Relaxed structures from a DFT study of B on Ge's site at the 30° Shockley partial in Ge (Fd-3m)

They can include metastable forms and reference structures, such as a clean host or a free molecule. Learned potentials proposed many of the starting structures, and made any amorphous part.

The defect in the dipole's cell (BGe575, charge -1), relaxed in r2SCAN:
576
Lattice="21.4749 -19.7064 0.976 20.3655 19.7064 -0.8394 0 0 16.0607" pbc="T T T"
Ge 12.54 9.425 -0.328
Ge 28.734 10.252 -0.266
Ge 17.236 6.152 -0.159
Ge 26.48 6.972 -0.185
Ge 26.421 9.42 -0.165
Ge 14.889 10.233 -0.197
Ge 14.89 12.703 -0.188
Ge 17.283 3.693 -0.092
Ge 24.234 3.721 -0.067
Ge 24.165 6.185 -0.104
Ge 19.556 6.97 -0.123
Ge 19.536 9.43 -0.138
Ge 21.859 10.224 -0.064
Ge 21.844 12.68 -0.104
Ge 17.23 13.509 -0.118
Ge 24.161 13.501 -0.132
Ge 24.202 15.958 -0.072
Ge 21.941 2.869 -0.05
Ge 17.286 15.968 -0.041
Ge 19.634 16.774 -0.002
Ge 19.747 -0.412 0.087
Ge 15.2 0.407 0.073
Ge 22.045 0.413 0.064
Ge 12.935 -0.43 0.153
Ge 12.967 -2.902 0.286
Ge 26.889 -2.858 0.266
Ge 29.331 -6.946 0.425
Ge 10.74 -6.305 0.46
Ge 31.667 -6.09 0.528
Ge 10.737 -3.898 0.46
Ge 31.669 -3.593 0.465
Ge 8.401 -7.024 0.587
Ge 6.137 -2.902 0.703
Ge 34.042 -2.835 0.881
Ge 6.202 -0.417 0.878
Ge 3.945 0.419 0.979
Ge 41.299 -0.451 1.119
Ge 39.016 0.404 1.174
Ge 4.233 2.879 1.204
Ge 34.262 -0.385 1.349
Ge 6.603 3.682 1.284
Ge 6.652 6.151 1.369
Ge 34.561 3.768 1.495
Ge 34.581 6.207 1.539
Ge 9.001 6.94 1.58
Ge 11.357 10.269 1.642
Ge 32.255 3.002 1.717
Ge 13.726 6.143 1.75
Ge 29.949 7.013 1.672
Ge 29.932 9.452 1.696
Ge 9.599 -0.655 1.795
Ge 11.441 2.813 1.755
Ge 13.762 3.677 1.834
Ge 27.655 6.163 1.809
Ge 16.056 6.967 1.835
Ge 16.088 9.429 1.83
Ge 18.464 2.871 1.94
Ge 25.411 2.877 1.928
Ge 20.773 3.694 1.944
Ge 27.705 3.709 1.86
Ge 20.722 6.149 1.897
Ge 23.006 7.041 1.906
Ge 18.438 10.228 1.912
Ge 25.225 10.219 1.855
Ge 18.392 12.686 1.886
Ge 25.306 12.665 1.859
Ge 30.089 -0.39 2.018
Ge 25.55 0.42 2.017
Ge 20.734 13.449 1.956
Ge 20.767 15.922 2.001
Ge 23.074 16.79 1.963
Ge 16.289 -0.416 2.134
Ge 23.252 -0.413 2.06
Ge 11.749 0.384 2.133
Ge 18.587 0.415 2.092
Ge 22.857 9.513 2.107
Ge 18.767 -16.826 2.192
Ge 21.088 -15.992 2.173
Ge 21.138 -13.532 2.247
Ge 21.068 -3.689 2.208
Ge 16.421 -2.873 2.225
Ge 23.38 -2.868 2.213
Ge 16.524 -12.689 2.305
Ge 23.465 -12.711 2.263
Ge 16.522 -10.239 2.331
Ge 23.482 -10.249 2.295
Ge 18.835 -9.421 2.291
Ge 25.812 -9.433 2.343
Ge 18.812 -6.966 2.278
Ge 25.8 -6.968 2.323
Ge 14.17 -6.165 2.346
Ge 21.126 -6.146 2.267
Ge 14.128 -3.71 2.291
Ge 28.084 -3.677 2.319
Ge 28.128 -6.144 2.404
Ge 9.577 -3.013 2.434
Ge 30.405 -2.818 2.398
Ge 32.24 0.645 2.357
Ge 30.5 -10.278 2.51
Ge 11.887 -9.46 2.455
Ge 11.878 -7.021 2.479
Ge 32.849 -6.95 2.572
Ge 7.244 -6.223 2.613
Ge 7.272 -3.786 2.657
Ge 35.2 -6.168 2.785
Ge 7.574 0.365 2.806
Ge 35.241 -3.7 2.87
Ge 37.612 -2.903 2.95
Ge 2.83 -0.441 2.98
Ge 0.548 0.406 3.042
Ge 37.894 -0.444 3.174
Ge 35.639 0.397 3.272
Ge 7.802 2.815 3.274
Ge 35.698 2.884 3.448
Ge 10.182 6.081 3.624
Ge 33.425 7.012 3.566
Ge 10.174 3.583 3.686
Ge 31.096 3.888 3.692
Ge 31.086 6.295 3.691
Ge 12.518 6.94 3.726
Ge 12.53 9.425 3.679
Ge 28.775 10.236 3.732
Ge 26.489 6.979 3.822
Ge 26.461 9.432 3.815
Ge 14.871 10.239 3.803
Ge 14.886 12.712 3.831
Ge 14.968 2.872 3.885
Ge 28.865 2.896 3.865
Ge 17.293 3.711 3.924
Ge 24.25 3.699 3.932
Ge 17.261 6.182 3.855
Ge 24.18 6.154 3.877
Ge 19.584 7.039 3.883
Ge 19.818 9.517 3.869
B 21.846 10.234 3.871
Ge 21.857 12.385 3.892
Ge 24.113 13.446 3.869
Ge 17.231 13.506 3.899
Ge 24.201 15.918 3.934
Ge 28.903 0.424 3.998
Ge 21.95 2.868 3.96
Ge 17.272 15.967 3.982
Ge 19.612 16.791 4.003
Ge 19.796 -0.411 4.088
Ge 26.637 -0.407 4.079
Ge 15.082 0.415 4.121
Ge 22.093 0.413 4.065
Ge 22.22 -16.826 4.172
Ge 17.636 -15.986 4.225
Ge 24.56 -15.993 4.196
Ge 17.594 -3.695 4.232
Ge 24.559 -3.694 4.245
Ge 19.896 -2.867 4.204
Ge 12.773 -0.448 4.231
Ge 17.671 -13.527 4.292
Ge 24.621 -13.53 4.275
Ge 19.986 -12.705 4.265
Ge 26.961 -12.717 4.341
Ge 19.992 -10.246 4.296
Ge 15.362 -9.423 4.349
Ge 22.313 -9.428 4.299
Ge 15.343 -6.973 4.341
Ge 22.293 -6.968 4.285
Ge 24.615 -6.153 4.313
Ge 17.649 -6.149 4.287
Ge 12.972 -2.898 4.308
Ge 26.874 -2.858 4.285
Ge 13.061 -10.263 4.431
Ge 26.989 -10.246 4.366
Ge 29.337 -6.947 4.439
Ge 29.33 -9.432 4.488
Ge 10.696 -6.173 4.484
Ge 31.677 -6.094 4.538
Ge 10.684 -3.709 4.49
Ge 31.687 -3.599 4.474
Ge 8.403 -7.022 4.6
Ge 6.162 -2.953 4.708
Ge 6.389 -0.479 4.824
Ge 34.078 -2.857 4.877
Ge 4.095 0.4 4.941
Ge 32.311 0.638 4.924
Ge 41.23 -0.442 5.173
Ge 38.945 0.406 5.246
Ge 4.255 2.87 5.206
Ge 34.448 -0.423 5.254
Ge 6.616 3.675 5.277
Ge 6.66 6.147 5.372
Ge 34.584 3.776 5.477
Ge 34.589 6.213 5.548
Ge 32.288 2.991 5.598
Ge 9.007 6.939 5.59
Ge 22.859 9.513 5.625
Ge 29.944 7.02 5.738
Ge 29.931 9.456 5.736
Ge 11.357 10.271 5.655
Ge 11.41 2.795 5.783
Ge 13.715 6.13 5.765
Ge 27.65 6.166 5.823
Ge 16.048 6.959 5.84
Ge 23.007 7.042 5.849
Ge 16.084 9.422 5.8
Ge 18.436 10.222 5.815
Ge 25.23 10.216 5.802
Ge 30.264 -0.363 5.925
Ge 18.47 2.872 5.949
Ge 25.406 2.878 5.949
Ge 13.744 3.658 5.852
Ge 27.699 3.712 5.868
Ge 20.725 6.15 5.882
Ge 18.399 12.68 5.9
Ge 25.301 12.662 5.853
Ge 20.741 13.446 5.858
Ge 20.777 3.695 5.954
Ge 20.774 15.919 5.965
Ge 23.084 16.79 5.957
Ge 16.328 -0.417 6.098
Ge 23.224 -0.414 6.108
Ge 18.616 0.416 6.072
Ge 25.512 0.421 6.083
Ge 18.754 -16.825 6.217
Ge 21.08 -15.99 6.195
Ge 21.065 -3.69 6.226
Ge 16.426 -2.875 6.231
Ge 23.376 -2.869 6.231
Ge 21.134 -13.53 6.266
Ge 16.53 -12.686 6.315
Ge 23.461 -12.705 6.282
Ge 16.524 -10.236 6.346
Ge 23.482 -10.243 6.312
Ge 18.836 -9.42 6.309
Ge 18.81 -6.965 6.299
Ge 25.807 -6.959 6.337
Ge 21.123 -6.147 6.286
Ge 14.135 -3.713 6.311
Ge 28.102 -3.658 6.329
Ge 11.575 0.358 6.255
Ge 11.887 -9.464 6.443
Ge 25.814 -9.426 6.361
Ge 11.883 -7.027 6.442
Ge 14.176 -6.168 6.353
Ge 28.14 -6.131 6.415
Ge 30.437 -2.8 6.398
Ge 30.502 -10.28 6.524
Ge 32.844 -6.948 6.591
Ge 7.237 -6.228 6.63
Ge 9.544 -3.001 6.58
Ge 7.25 -3.793 6.702
Ge 35.191 -6.161 6.807
Ge 35.227 -3.691 6.904
Ge 2.898 -0.439 6.933
Ge 7.387 0.404 6.923
Ge 37.59 -2.893 6.973
Ge 0.615 0.407 7.007
Ge 37.743 -0.424 7.239
Ge 9.528 -0.648 7.255
Ge 7.765 2.84 7.303
Ge 35.442 0.446 7.357
Ge 35.654 2.914 7.473
Ge 10.174 6.086 7.643
Ge 33.428 7.012 7.58
Ge 10.156 3.59 7.706
Ge 31.152 3.703 7.69
Ge 31.133 6.166 7.696
Ge 12.515 6.941 7.74
Ge 12.54 9.425 7.686
Ge 28.734 10.252 7.735
Ge 26.481 6.971 7.835
Ge 26.421 9.418 7.801
Ge 14.89 10.234 7.798
Ge 21.861 10.224 7.804
Ge 14.891 12.704 7.838
Ge 29.07 0.451 7.95
Ge 14.97 2.857 7.896
Ge 28.863 2.899 7.872
Ge 17.284 3.693 7.935
Ge 24.233 3.721 7.935
Ge 17.236 6.152 7.865
Ge 24.164 6.185 7.862
Ge 19.556 6.969 7.886
Ge 19.536 9.429 7.871
Ge 21.843 12.678 7.905
Ge 17.231 13.51 7.9
Ge 24.161 13.5 7.877
Ge 21.941 2.869 7.974
Ge 17.286 15.969 7.984
Ge 24.202 15.957 7.952
Ge 19.634 16.777 7.992
Ge 19.747 -0.412 8.116
Ge 26.762 -0.404 8.061
Ge 15.2 0.407 8.102
Ge 22.045 0.412 8.093
Ge 22.236 -16.825 8.179
Ge 17.615 -15.988 8.247
Ge 24.574 -15.994 8.199
Ge 17.586 -3.692 8.249
Ge 19.888 -2.868 8.221
Ge 12.936 -0.43 8.182
Ge 17.66 -13.528 8.311
Ge 24.628 -13.531 8.282
Ge 19.98 -12.707 8.283
Ge 19.993 -10.246 8.312
Ge 22.314 -9.426 8.316
Ge 22.299 -6.966 8.3
Ge 17.638 -6.149 8.305
Ge 24.622 -6.147 8.328
Ge 24.567 -3.686 8.258
Ge 12.967 -2.902 8.315
Ge 26.889 -2.858 8.298
Ge 26.969 -12.725 8.35
Ge 26.992 -10.251 8.379
Ge 13.043 -10.246 8.447
Ge 15.356 -9.429 8.366
Ge 15.332 -6.978 8.359
Ge 29.33 -9.432 8.502
Ge 29.331 -6.945 8.456
Ge 10.74 -6.305 8.488
Ge 10.737 -3.898 8.487
Ge 31.669 -3.592 8.496
Ge 8.401 -7.024 8.611
Ge 31.668 -6.09 8.557
Ge 6.137 -2.902 8.731
Ge 34.042 -2.834 8.91
Ge 6.202 -0.416 8.908
Ge 3.945 0.42 9.005
Ge 41.299 -0.449 9.135
Ge 39.016 0.405 9.201
Ge 4.233 2.88 9.232
Ge 6.603 3.684 9.311
Ge 34.261 -0.385 9.379
Ge 6.652 6.152 9.398
Ge 34.561 3.768 9.525
Ge 34.58 6.208 9.569
Ge 9.002 6.94 9.609
Ge 32.254 3.003 9.748
Ge 29.947 7.014 9.699
Ge 29.917 9.453 9.715
Ge 11.364 10.27 9.665
Ge 9.599 -0.655 9.822
Ge 11.438 2.811 9.783
Ge 13.72 6.139 9.777
Ge 27.654 6.163 9.831
Ge 16.041 9.425 9.836
Ge 25.303 10.225 9.844
Ge 25.406 2.888 9.947
Ge 13.758 3.672 9.862
Ge 27.704 3.709 9.888
Ge 20.712 6.145 9.908
Ge 16.049 6.961 9.857
Ge 23.024 6.966 9.896
Ge 22.99 9.418 9.854
Ge 18.37 10.234 9.881
Ge 18.379 12.696 9.916
Ge 25.306 12.675 9.87
Ge 20.707 13.508 9.928
Ge 30.088 -0.389 10.049
Ge 25.547 0.427 10.044
Ge 18.46 2.866 9.968
Ge 20.771 3.688 9.971
Ge 20.754 15.965 10.008
Ge 23.076 16.798 9.985
Ge 23.251 -0.412 10.09
Ge 18.587 0.411 10.121
Ge 18.767 -16.826 10.222
Ge 21.089 -15.992 10.202
Ge 21.068 -3.688 10.239
Ge 23.38 -2.867 10.243
Ge 16.287 -0.419 10.164
Ge 11.748 0.382 10.163
Ge 21.139 -13.531 10.277
Ge 16.523 -12.689 10.336
Ge 23.466 -12.711 10.294
Ge 23.483 -10.248 10.326
Ge 18.833 -9.421 10.323
Ge 18.812 -6.965 10.309
Ge 21.126 -6.145 10.298
Ge 14.127 -3.712 10.321
Ge 16.42 -2.875 10.255
Ge 16.52 -10.238 10.363
Ge 25.814 -9.433 10.374
Ge 25.8 -6.968 10.353
Ge 14.168 -6.167 10.376
Ge 28.129 -6.143 10.436
Ge 28.084 -3.675 10.351
Ge 30.406 -2.817 10.429
Ge 32.239 0.646 10.387
Ge 30.505 -10.278 10.537
Ge 11.877 -9.461 10.481
Ge 11.875 -7.022 10.509
Ge 9.579 -3.012 10.462
Ge 32.849 -6.949 10.601
Ge 7.248 -6.221 10.64
Ge 7.274 -3.782 10.684
Ge 35.199 -6.167 10.811
Ge 7.577 0.372 10.832
Ge 35.243 -3.699 10.898
Ge 37.614 -2.901 10.976
Ge 2.832 -0.435 11.008
Ge 0.546 0.404 11.066
Ge 37.895 -0.442 11.203
Ge 35.639 0.398 11.302
Ge 7.803 2.821 11.302
Ge 35.697 2.884 11.478
Ge 33.422 7.013 11.597
Ge 10.175 3.584 11.716
Ge 31.093 3.889 11.722
Ge 10.181 6.081 11.655
Ge 31.082 6.297 11.722
Ge 12.524 9.425 11.71
Ge 12.518 6.939 11.757
Ge 26.463 9.422 11.846
Ge 14.861 10.24 11.833
Ge 28.775 10.236 11.764
Ge 14.952 2.855 11.915
Ge 28.861 2.898 11.895
Ge 17.223 6.142 11.885
Ge 24.191 6.152 11.907
Ge 19.546 6.959 11.912
Ge 26.499 6.972 11.852
Ge 19.529 9.418 11.896
Ge 21.85 10.231 11.9
Ge 14.878 12.712 11.861
Ge 21.858 12.689 11.928
Ge 17.22 13.514 11.929
Ge 24.177 13.508 11.9
Ge 28.902 0.427 12.028
Ge 21.948 2.869 11.99
Ge 17.274 3.682 11.954
Ge 24.249 3.696 11.962
Ge 17.269 15.974 12.012
Ge 24.224 15.967 11.965
Ge 19.608 16.8 12.033
Ge 19.795 -0.411 12.119
Ge 26.633 -0.398 12.11
Ge 22.092 0.414 12.095
Ge 22.22 -16.828 12.2
Ge 24.56 -15.993 12.225
Ge 19.896 -2.867 12.235
Ge 15.074 0.402 12.152
Ge 17.636 -15.985 12.254
Ge 17.67 -13.527 12.322
Ge 24.622 -13.53 12.304
Ge 19.987 -12.706 12.295
Ge 19.993 -10.246 12.326
Ge 22.314 -9.427 12.33
Ge 22.293 -6.968 12.315
Ge 24.615 -6.152 12.344
Ge 17.648 -6.15 12.318
Ge 17.593 -3.695 12.262
Ge 24.56 -3.693 12.276
Ge 12.969 -2.904 12.338
Ge 26.872 -2.851 12.316
Ge 12.767 -0.456 12.262
Ge 26.963 -12.718 12.371
Ge 26.993 -10.246 12.396
Ge 15.355 -9.424 12.379
Ge 15.342 -6.973 12.371
Ge 13.05 -10.263 12.461
Ge 29.336 -9.432 12.518
Ge 29.338 -6.947 12.47
Ge 10.693 -6.175 12.514
Ge 10.68 -3.711 12.521
Ge 31.689 -3.6 12.505
Ge 8.399 -7.023 12.631
Ge 31.678 -6.095 12.568
Ge 6.183 -2.929 12.738
Ge 34.08 -2.858 12.907
Ge 6.4 -0.462 12.855
Ge 4.098 0.402 12.972
Ge 32.311 0.639 12.954
Ge 41.229 -0.435 13.203
Ge 4.256 2.872 13.237
Ge 34.448 -0.423 13.285
Ge 38.943 0.409 13.276
Ge 6.618 3.676 13.308
Ge 6.662 6.147 13.403
Ge 34.584 3.777 13.507
Ge 32.287 2.992 13.628
Ge 34.587 6.214 13.578
Ge 9.008 6.939 13.621
Ge 11.361 10.271 13.693
Ge 11.406 2.793 13.814
Ge 13.709 6.126 13.798
Ge 29.943 7.02 13.771
Ge 29.918 9.457 13.778
Ge 13.74 3.654 13.884
Ge 27.698 3.713 13.902
Ge 20.715 6.146 13.931
Ge 27.649 6.167 13.863
Ge 16.041 6.952 13.878
Ge 23.026 6.965 13.92
Ge 16.038 9.418 13.853
Ge 22.989 9.417 13.939
Ge 18.369 10.229 13.905
Ge 25.302 10.222 13.872
Ge 18.383 12.69 13.93
Ge 25.3 12.671 13.902
Ge 20.712 13.506 13.949
Ge 30.263 -0.363 13.955
Ge 18.465 2.867 13.982
Ge 25.401 2.89 13.991
Ge 20.775 3.689 13.987
Ge 20.762 15.964 14.018
Ge 23.087 16.799 13.996
Ge 16.325 -0.42 14.13
Ge 23.223 -0.413 14.14
Ge 18.615 0.412 14.104
Ge 25.509 0.429 14.117
Ge 18.753 -16.823 14.247
Ge 21.08 -15.993 14.225
Ge 21.135 -13.532 14.296
Ge 16.529 -12.686 14.345
Ge 23.461 -12.706 14.312
Ge 23.483 -10.243 14.341
Ge 18.834 -9.42 14.338
Ge 18.81 -6.965 14.329
Ge 21.123 -6.146 14.316
Ge 14.133 -3.715 14.343
Ge 21.065 -3.689 14.257
Ge 16.424 -2.876 14.262
Ge 23.375 -2.868 14.262
Ge 11.574 0.356 14.287
Ge 16.521 -10.236 14.375
Ge 25.816 -9.427 14.39
Ge 25.808 -6.96 14.367
Ge 14.174 -6.169 14.384
Ge 28.14 -6.131 14.444
Ge 28.102 -3.657 14.358
Ge 30.437 -2.8 14.428
Ge 11.878 -9.465 14.478
Ge 11.88 -7.028 14.473
Ge 30.505 -10.28 14.558
Ge 32.843 -6.948 14.623
Ge 9.546 -3.002 14.613
Ge 7.24 -6.227 14.665
Ge 7.251 -3.791 14.735
Ge 35.189 -6.162 14.842
Ge 35.229 -3.691 14.937
Ge 37.592 -2.892 15.008
Ge 2.9 -0.433 14.966
Ge 0.612 0.403 15.044
Ge 7.391 0.41 14.958
Ge 9.529 -0.649 15.289
Ge 37.744 -0.422 15.271
Ge 7.767 2.843 15.337
Ge 35.442 0.446 15.388
Ge 35.654 2.914 15.503
Ge 33.428 7.012 15.61
Ge 10.158 3.591 15.739
Ge 31.152 3.703 15.72
Ge 10.175 6.086 15.675
Ge 31.133 6.166 15.728
Ge 12.515 6.941 15.776
Ge 14.97 2.857 15.928
Ge 28.863 2.899 15.904
Ge 29.07 0.45 15.98
Ge 26.762 -0.404 16.091
Ge 22.234 -16.828 16.211
Ge 24.573 -15.996 16.231
Ge 17.615 -15.988 16.277
Ge 17.66 -13.528 16.341
Ge 24.627 -13.533 16.313
Ge 19.98 -12.708 16.312
Ge 19.993 -10.247 16.341
Ge 22.314 -9.426 16.345
Ge 22.299 -6.966 16.329
Ge 17.638 -6.149 16.335
Ge 17.586 -3.692 16.28
Ge 24.567 -3.687 16.288
Ge 19.888 -2.868 16.252
Ge 26.969 -12.726 16.382
Ge 26.991 -10.252 16.409
Ge 15.356 -9.43 16.395
Ge 15.332 -6.978 16.389
Ge 24.622 -6.148 16.357
Ge 13.044 -10.246 16.477
Ge 29.329 -9.433 16.533
